Relaxed point defects in GdGaO3 (Pnma)

Each is one defect in a periodic cell, named by the atoms that it adds and removes. Nearby atoms may have rearranged, and its site needn't be the most stable one. Unless it was free, the lattice is the bulk crystal's, which may come from another functional.

One interstitial He atom (Ga4Gd4HeO12), relaxed in r2SCAN with the lattice free:
21
Lattice="-0.0015 0 5.3312 5.7084 0 -0.0008 0 7.5406 0" pbc="T T T"
Gd 3.224 1.978 0.114
O 0.141 5.748 0.519
O 1.743 0.433 1.051
O 1.743 3.522 1.051
O 4.532 0.423 1.63
O 4.532 3.532 1.63
O 2.977 5.748 2.179
Gd 0.445 1.978 2.336
Ga 2.796 0.077 2.692
Ga 2.796 3.878 2.692
Gd 5.27 5.748 2.73
O 2.485 1.978 3.22
He 4.414 1.978 3.365
O 1.074 4.265 3.722
O 1.074 7.23 3.722
O 3.932 4.209 4.293
O 3.932 7.287 4.293
O 5.605 1.978 5.071
Ga 5.66 0.073 5.295
Ga 5.66 3.882 5.295
Gd 2.428 5.748 5.264

One interstitial B atom (BGa16Gd16O48), relaxed in r2SCAN with the lattice free:
81
Lattice="-0.0334 0.0655 10.6457 5.604 7.5753 -5.2932 -5.69 7.6618 -5.2585" pbc="T T T"
Gd -0.483 13.357 -7.8
O 1.211 11.842 -7.044
O -0.24 9.306 -6.079
O -1.911 12.045 -5.996
Ga 0.535 10.906 -5.57
Ga -5.61 7.653 -5.226
Gd 3.287 9.387 -5.195
Gd -2.521 9.623 -5.168
B -0.882 12.037 -4.911
O -0.223 13.375 -4.647
O 1.669 7.978 -4.253
O 1.878 10.908 -4.273
O -3.979 8.084 -4.189
O 4.515 7.939 -3.663
O -1.167 8.152 -3.741
O -1.347 11.346 -3.637
O -2.616 5.772 -3.214
O 2.933 5.7 -3.108
Ga -2.844 7.666 -2.661
Ga 2.728 3.814 -2.647
Ga 2.734 7.635 -2.629
Gd 0.279 9.612 -2.636
Gd -0.396 5.725 -2.539
Gd -0.532 13.434 -2.381
O 2.55 9.532 -2.085
O -3.035 9.594 -2.092
O 1.094 4.232 -1.571
O 0.991 7.322 -1.586
O 0.976 11.819 -1.602
O -4.605 7.253 -1.498
O -1.795 7.266 -1.055
O -1.692 4.227 -1.049
O 3.826 7.308 -1.019
O -1.831 11.903 -0.941
O -0.108 1.9 -0.511
O -0.321 9.588 -0.4
Gd -3.248 5.767 -0.072
Ga -0.027 3.831 0.025
Gd 2.276 5.883 -0.014
Ga 5.524 7.619 0.043
Ga -0.171 7.651 0
Gd 3.136 9.537 0.117
Gd -2.619 9.603 0.148
Ga -0.126 11.513 0.067
O 0.037 5.766 0.538
O 0.091 13.391 0.614
O 1.646 11.075 1.032
O 1.621 3.454 1.096
O -4.066 8.027 1.14
O 1.589 8.046 1.067
O -1.094 3.421 1.648
O -1.27 8.039 1.614
O 4.409 8.056 1.659
O -1.23 11.174 1.76
O -2.731 5.72 2.153
O 2.862 5.804 2.204
Gd 0.293 9.532 2.382
Gd 0.373 1.91 2.597
Ga -2.796 3.824 2.666
Ga 2.694 3.898 2.695
Ga -2.901 7.661 2.724
Ga 2.719 7.669 2.727
Gd -0.432 5.736 2.78
O -3.084 9.64 3.265
O 2.533 9.551 3.251
O 1.06 4.222 3.766
O 1.077 7.182 3.757
O -4.573 7.32 3.797
O -1.747 4.21 4.286
O -1.776 7.195 4.271
O 3.9 7.276 4.33
O -0.173 1.943 4.827
Gd -3.239 5.726 5.242
Gd 2.372 5.772 5.276
Ga -0.091 7.63 5.327
Ga -0.053 3.854 5.352
O 0.094 5.76 5.889
O 1.628 3.468 6.408
O -1.163 3.468 6.945
Gd 0.325 1.936 7.906
Ga -2.808 3.878 7.959

One interstitial F atom (FGa16Gd16O48, net moment 1 μB), relaxed in r2SCAN with the lattice free:
81
Lattice="0.0122 0.0049 10.7996 5.535 7.6142 -5.3911 -5.524 7.6111 5.3969" pbc="T T T"
O 4.432 8.001 -3.773
Ga 2.792 7.58 -2.688
O 2.66 9.481 -2.117
O 3.921 7.155 -1.091
Ga 0.014 3.807 0.029
Gd 2.332 5.87 -0.005
Ga 5.512 7.587 0.046
Gd 3.074 9.559 0.139
O 0.094 5.729 0.549
O 0.135 13.309 0.472
O 1.634 7.99 1.07
O 1.592 3.393 1.165
O -1.236 10.792 1.22
O 1.58 11.043 1.168
O -1.119 3.434 1.639
O -1.142 7.971 1.631
O 4.37 8.004 1.627
O 2.875 5.737 2.208
Gd 0.294 1.928 2.672
Ga -2.744 3.783 2.747
Ga 2.778 3.819 2.705
Ga -2.781 7.633 2.74
Ga 2.724 7.642 2.732
Gd 0.211 9.555 2.665
Gd -0.156 13.432 2.707
Gd -0.329 5.714 2.805
Ga 2.741 11.429 2.768
O -1.045 11.412 3.113
O -2.979 9.524 3.296
O 2.548 9.532 3.255
O 1.103 4.182 3.831
O 1.084 7.253 3.809
O 1.246 11.921 3.988
O 3.861 7.278 4.331
O -1.654 4.179 4.361
O -1.656 7.263 4.352
O -0.169 1.896 4.929
O -0.17 9.566 4.972
F -1.849 11.768 5.095
Gd -3.105 5.715 5.321
Gd 2.451 5.724 5.326
Ga -0.016 3.817 5.432
Ga 0.004 7.62 5.427
Ga 5.532 7.629 5.404
Gd -2.467 9.488 5.548
Gd 3.113 9.517 5.486
Ga 0.121 11.415 5.561
O 0.164 5.714 5.954
O 0.208 13.319 6.014
O 1.59 3.39 6.521
O -3.908 7.948 6.518
O 1.679 7.994 6.493
O 1.726 11.006 6.569
O -1.146 3.431 7.049
O -1.116 7.966 7.034
O -0.996 11.035 7.203
O 2.972 5.714 7.55
O -2.66 5.708 7.588
Gd 0.295 1.878 8.033
Ga 2.67 3.828 8.045
Gd 0.387 9.453 8.021
Ga -2.763 7.607 8.113
Gd -0.343 5.706 8.196
Gd -0.343 13.312 8.229
O -2.937 9.515 8.569
O 1.184 4.261 9.237
O 1.117 7.223 9.181
O 1.166 11.801 9.229
O -4.369 7.287 9.269
O -1.592 4.2 9.723
O -1.654 7.225 9.714
O -1.659 11.866 9.672
O -0.168 9.473 10.184
O -0.149 1.919 10.285
Ga 0.008 11.382 10.72
Gd -3.027 5.721 10.803
Ga -0.038 7.652 10.808
Gd -2.537 9.447 10.799
O -3.901 7.992 11.949
O -2.591 5.711 13.063
O -4.422 7.232 14.608

One interstitial N atom (Ga16Gd16NO48, net moment 1 μB), relaxed in r2SCAN with the lattice free:
81
Lattice="0.0314 -0.012 -10.667 -5.5994 -7.6498 -5.3257 -5.5605 7.6094 -5.3084" pbc="T T T"
O -8.497 1.906 -18.137
O -10.026 -0.419 -17.591
O -7.161 4.192 -17.074
O -7.251 -3.465 -17.039
O -7.238 -0.415 -17.047
Gd -8.704 -1.938 -16.07
Ga -5.572 -3.853 -15.959
Ga -5.562 -0.033 -15.98
Ga -5.564 3.781 -15.996
Gd -8.024 1.877 -15.9
O -5.413 -1.941 -15.453
O -5.425 5.699 -15.451
O -9.475 0.344 -14.904
O -6.738 -4.261 -14.398
O -6.684 0.319 -14.365
O -6.701 3.392 -14.39
O -8.241 -1.939 -13.828
Gd -5.251 -5.845 -13.432
Gd -5.199 1.865 -13.416
Ga -8.384 -0.027 -13.312
Ga -8.361 3.75 -13.303
Ga -2.782 3.799 -13.307
Gd -5.996 -1.865 -13.242
Gd -5.907 5.679 -13.199
O -8.532 1.859 -12.786
O -2.925 1.891 -12.828
O -3.966 -2.974 -12.433
O -4.46 -0.361 -12.3
O -4.435 4.168 -12.251
N -4.944 -3.856 -12.233
O -10.048 -0.401 -12.227
O -1.647 -0.385 -11.761
O -7.26 -0.429 -11.711
O -7.229 4.131 -11.705
O -7.416 -3.474 -11.644
O -5.723 1.861 -11.187
O -5.832 -5.824 -11.148
Gd -8.775 -1.935 -10.711
Ga -5.553 -0.03 -10.661
Ga 0.008 -0.012 -10.672
Ga -5.539 3.768 -10.667
Gd -2.999 -1.832 -10.635
Gd -8.007 1.847 -10.574
Gd -2.438 1.904 -10.589
Ga -5.703 -3.809 -10.51
O -5.364 5.695 -10.167
O -5.359 -1.913 -10.129
O -3.92 -4.226 -9.589
O -9.49 0.337 -9.582
O -3.885 0.355 -9.593
O -3.895 3.398 -9.585
O -1.158 0.311 -9.095
O -6.625 3.347 -9.092
O -6.731 -4.214 -8.99
O -6.693 0.35 -9.05
O -8.218 -1.935 -8.49
O -2.644 -1.942 -8.416
Ga -8.182 3.785 -8.112
Gd -5.255 -5.751 -8.05
Ga -8.372 -0.019 -7.979
Ga -2.787 -0.011 -7.969
Gd -5.215 1.857 -8.048
Ga -2.79 3.788 -7.974
Gd -5.947 -1.924 -7.884
Gd -5.849 5.732 -7.928
O -2.957 1.871 -7.466
O -4.502 -3.472 -6.924
O -4.49 -0.397 -6.927
O -4.479 4.163 -6.931
O -1.675 -0.429 -6.4
O -5.775 -5.749 -5.812
O -5.764 1.874 -5.819
Gd -3.159 -1.943 -5.473
Ga -0.016 -0.008 -5.326
Gd -2.462 1.899 -5.235
O -3.895 -4.217 -4.278
O -3.922 0.369 -4.272
O -3.935 3.429 -4.241
O -1.102 0.408 -3.71
O -2.447 -1.877 -3.353
Ga -2.783 -0.034 -2.701

One interstitial S atom (Ga16Gd16O48S), relaxed in r2SCAN with the lattice free:
81
Lattice="-0.0098 0.0116 10.676 5.6319 7.684 -5.3346 -5.612 7.6767 -5.3246" pbc="T T T"
Gd -0.388 13.462 -7.941
O 1.216 11.813 -7.086
O -1.97 11.811 -6.386
O -0.201 9.505 -5.967
Ga 0.428 11.135 -5.509
Ga -5.552 7.668 -5.319
Gd 3.26 9.506 -5.25
S -0.621 12.971 -5.251
Gd -2.462 9.673 -5.219
O 0.601 13.821 -4.416
O 1.681 8.061 -4.292
O 1.796 11.061 -4.305
O -3.932 8.084 -4.242
O -1.124 8.04 -3.751
O 4.529 8.033 -3.747
O -1.249 10.893 -3.54
O -2.644 5.76 -3.187
O 2.953 5.781 -3.211
Ga -2.834 7.693 -2.665
Ga 2.774 7.69 -2.682
Gd 0.321 9.556 -2.7
Gd -0.372 5.77 -2.624
Ga -2.83 11.481 -2.623
Gd -0.424 13.437 -2.411
O 2.633 9.633 -2.191
O -3.092 9.558 -2.055
O 1.017 4.233 -1.63
O 1.058 7.314 -1.617
O 1.12 11.91 -1.631
O -4.508 7.231 -1.534
O -1.683 4.176 -1.098
O -1.679 7.311 -1.099
O 3.809 7.428 -1.098
O -1.709 11.907 -0.975
O -0.134 1.896 -0.497
O -0.155 9.612 -0.47
Gd -2.981 5.763 -0.108
Gd 2.355 5.812 -0.069
Ga -0.019 3.838 -0.011
Ga -0.045 7.685 -0.014
Gd 3.178 9.542 0.03
Ga 0.037 11.532 0.023
Ga -5.454 7.871 0.053
Gd -2.436 9.71 0.119
O 0.068 5.773 0.501
O 0.22 13.442 0.491
O 1.724 11.1 1.004
O 1.621 3.471 1.091
O 1.667 8.044 1.055
O -3.886 8.306 1.116
O -1.142 3.44 1.576
O -1.141 8.085 1.586
O 4.494 8.116 1.571
O -1.093 11.175 1.643
O -2.595 5.771 2.131
O 2.887 5.767 2.24
Gd 0.321 1.935 2.548
Gd 0.388 9.572 2.45
Ga 2.847 11.488 2.613
Ga -2.807 3.847 2.67
Ga -2.82 7.718 2.683
Ga 2.808 7.682 2.666
Gd -0.344 5.768 2.759
O -3.015 9.616 3.219
O 2.657 9.564 3.189
O -4.494 7.283 3.741
O 1.106 7.294 3.74
O 1.105 4.233 3.751
O -1.69 4.238 4.246
O -1.696 7.271 4.251
O 3.942 7.304 4.29
O -0.181 1.971 4.782
Gd -3.132 5.755 5.243
Gd 2.406 5.78 5.231
Ga -0.025 3.856 5.323
Ga -0.04 7.655 5.322
O 0.125 5.765 5.833
O 1.664 3.523 6.401
O -1.136 3.458 6.909
Gd 0.332 1.962 7.949
Ga 2.724 3.873 7.993

One interstitial C atom (CGa16Gd16O48), relaxed in r2SCAN with the lattice free:
81
Lattice="0.0243 0.0407 10.7614 5.5616 7.5981 -5.3386 -5.5776 7.5921 -5.364" pbc="T T T"
Gd -0.286 13.347 -7.958
O 1.115 11.79 -6.941
O -1.672 11.761 -6.388
O -0.122 9.518 -5.879
Ga -0.011 7.603 -5.345
Gd 3.082 9.53 -5.293
Gd -2.344 9.628 -5.324
Ga 0.03 11.424 -5.33
Ga 0.011 15.187 -5.283
O -3.86 7.836 -5.004
O 0.148 13.281 -4.77
O 1.668 7.988 -4.274
O 1.665 11.034 -4.248
O 4.419 8.013 -3.819
C -4.006 8.131 -3.764
O -1.07 8.04 -3.73
O -1.115 11.012 -3.709
O -2.607 5.707 -3.212
O 2.981 5.71 -3.174
Ga -2.775 3.825 -2.683
Ga 2.789 3.829 -2.655
Ga 2.806 7.612 -2.686
Gd 0.38 9.515 -2.711
Gd -0.335 5.703 -2.568
Gd -0.388 13.249 -2.584
Ga -2.649 7.726 -2.471
O 2.698 9.52 -2.138
O -2.959 9.611 -1.917
O 1.147 4.205 -1.571
O 1.14 7.253 -1.587
O 1.14 11.786 -1.568
O -4.422 7.143 -1.435
O -1.661 4.211 -1.077
O 3.939 7.245 -1.082
O -1.6 7.208 -1.012
O -1.653 11.85 -1.008
O -0.237 1.902 -0.615
O -0.133 9.535 -0.47
Gd 2.463 5.737 -0.069
Ga 0.017 3.782 0.001
Gd -3.113 5.705 -0.045
Ga 0.033 7.63 0.044
Ga 0.006 11.452 0.043
Gd 3.128 9.526 0.138
Gd -2.405 9.567 0.231
O 0.198 5.712 0.529
O 0.194 13.367 0.541
O 1.657 3.367 1.12
O -3.856 8.014 1.094
O 1.677 8.004 1.107
O 1.683 11.075 1.114
O -1.139 3.457 1.565
O 4.417 7.984 1.629
O -1.077 8.002 1.654
O -1.084 11.077 1.674
O -2.59 5.718 2.191
O 2.902 5.691 2.178
Gd 0.365 9.544 2.64
Ga -2.771 3.833 2.682
Ga -2.803 7.606 2.724
Ga 2.767 7.613 2.701
Gd 0.157 2.022 2.765
Ga 2.756 3.801 2.752
Gd -0.31 5.767 2.765
O -2.92 9.538 3.225
O 2.628 9.544 3.219
O -4.577 7.237 3.556
O 1.099 4.248 3.816
O 1.12 7.266 3.801
O -1.618 4.162 4.283
O -1.631 7.218 4.295
O 3.827 7.219 4.289
O -0.148 1.927 5.001
Ga 5.423 7.612 5.225
Gd -3.055 5.643 5.306
Ga 0.014 3.855 5.428
Gd 2.432 5.73 5.352
O 0.158 5.752 5.949
O 1.692 3.505 6.5
O -1.103 3.467 7.006
Gd 0.361 1.904 7.937

One interstitial Co atom (CoGa16Gd16O48, net moment 1 μB), relaxed in r2SCAN with the lattice free:
81
Lattice="-0.0081 0.0159 -10.6687 -5.6251 -7.6595 -5.3271 -5.613 7.6567 5.3189" pbc="T T T"
Gd -5.259 -5.696 -13.565
O -4.471 -3.353 -12.296
O -7.31 -3.394 -11.742
O -5.804 -5.594 -11.334
Ga -5.637 -3.778 -10.68
Gd -8.761 -1.885 -10.73
Gd -3.193 -1.926 -10.75
Ga -5.642 -0.001 -10.656
O -5.486 -1.903 -10.148
O -3.952 -4.223 -9.619
O -9.544 0.402 -9.639
O -3.957 0.355 -9.592
O -6.756 -4.189 -9.066
O -6.753 0.376 -9.061
O -1.112 0.362 -9.049
O -2.692 -1.964 -8.55
O -8.271 -1.915 -8.515
Gd -5.258 1.884 -8.082
Gd -5.289 -5.695 -8.035
Ga -8.407 0.023 -8.014
Ga -2.863 -0.043 -8
Ga -2.808 3.816 -7.99
Gd -6.025 -1.921 -7.922
O -8.637 1.937 -7.486
O -2.969 1.878 -7.489
O -4.571 -3.486 -6.962
O -10.055 -0.39 -7.026
O -4.573 -0.396 -6.947
O -4.432 4.161 -6.88
O -1.821 -0.53 -6.481
O -7.339 -3.445 -6.395
O -7.326 -0.365 -6.388
O -7.304 4.204 -6.385
O -5.81 -5.747 -5.804
O -5.751 1.931 -5.846
Gd -3.288 -1.982 -5.469
Ga -10.803 0.384 -5.518
Gd -8.789 -1.947 -5.396
Ga -5.69 -3.822 -5.348
Ga -5.643 0.002 -5.318
Gd -7.981 2.002 -5.283
Ga -5.563 3.824 -5.286
Ga -5.633 7.649 -5.344
Gd -2.491 1.923 -5.249
O -5.531 -1.929 -4.82
O -5.428 5.738 -4.833
Co -1.068 -0.769 -4.52
O -3.956 -4.199 -4.285
O -9.385 0.496 -4.299
O -4.008 0.407 -4.245
O -3.928 3.425 -4.236
O -6.764 -4.203 -3.729
O -6.731 0.384 -3.703
O -6.733 3.456 -3.734
O -1.41 0.715 -3.524
O -8.288 -1.911 -3.171
O -2.57 -1.87 -3.242
Ga -2.808 -3.814 -2.677
Ga -8.411 0.021 -2.657
Gd -5.304 1.923 -2.731
Ga -8.442 3.813 -2.687
Gd -6.005 -1.906 -2.583
Ga -2.91 0.032 -2.57
Ga -2.851 3.821 -2.637
Gd -6.027 5.753 -2.553
O -8.599 1.923 -2.135
O -3.123 1.958 -2.007
O -10.126 -0.372 -1.621
O -4.527 -0.409 -1.579
O -4.527 4.254 -1.594
O -7.312 -0.378 -1.058
O -7.34 4.177 -1.068
O -1.717 -0.41 -1.002
O -5.8 1.891 -0.492
Ga -5.615 3.765 0.025
Gd -8.071 1.92 0.086
Gd -2.471 1.864 0.14
O -5.362 5.521 0.646
O -3.917 3.349 1.106
O -6.774 3.357 1.63
Gd -5.912 5.627 2.912
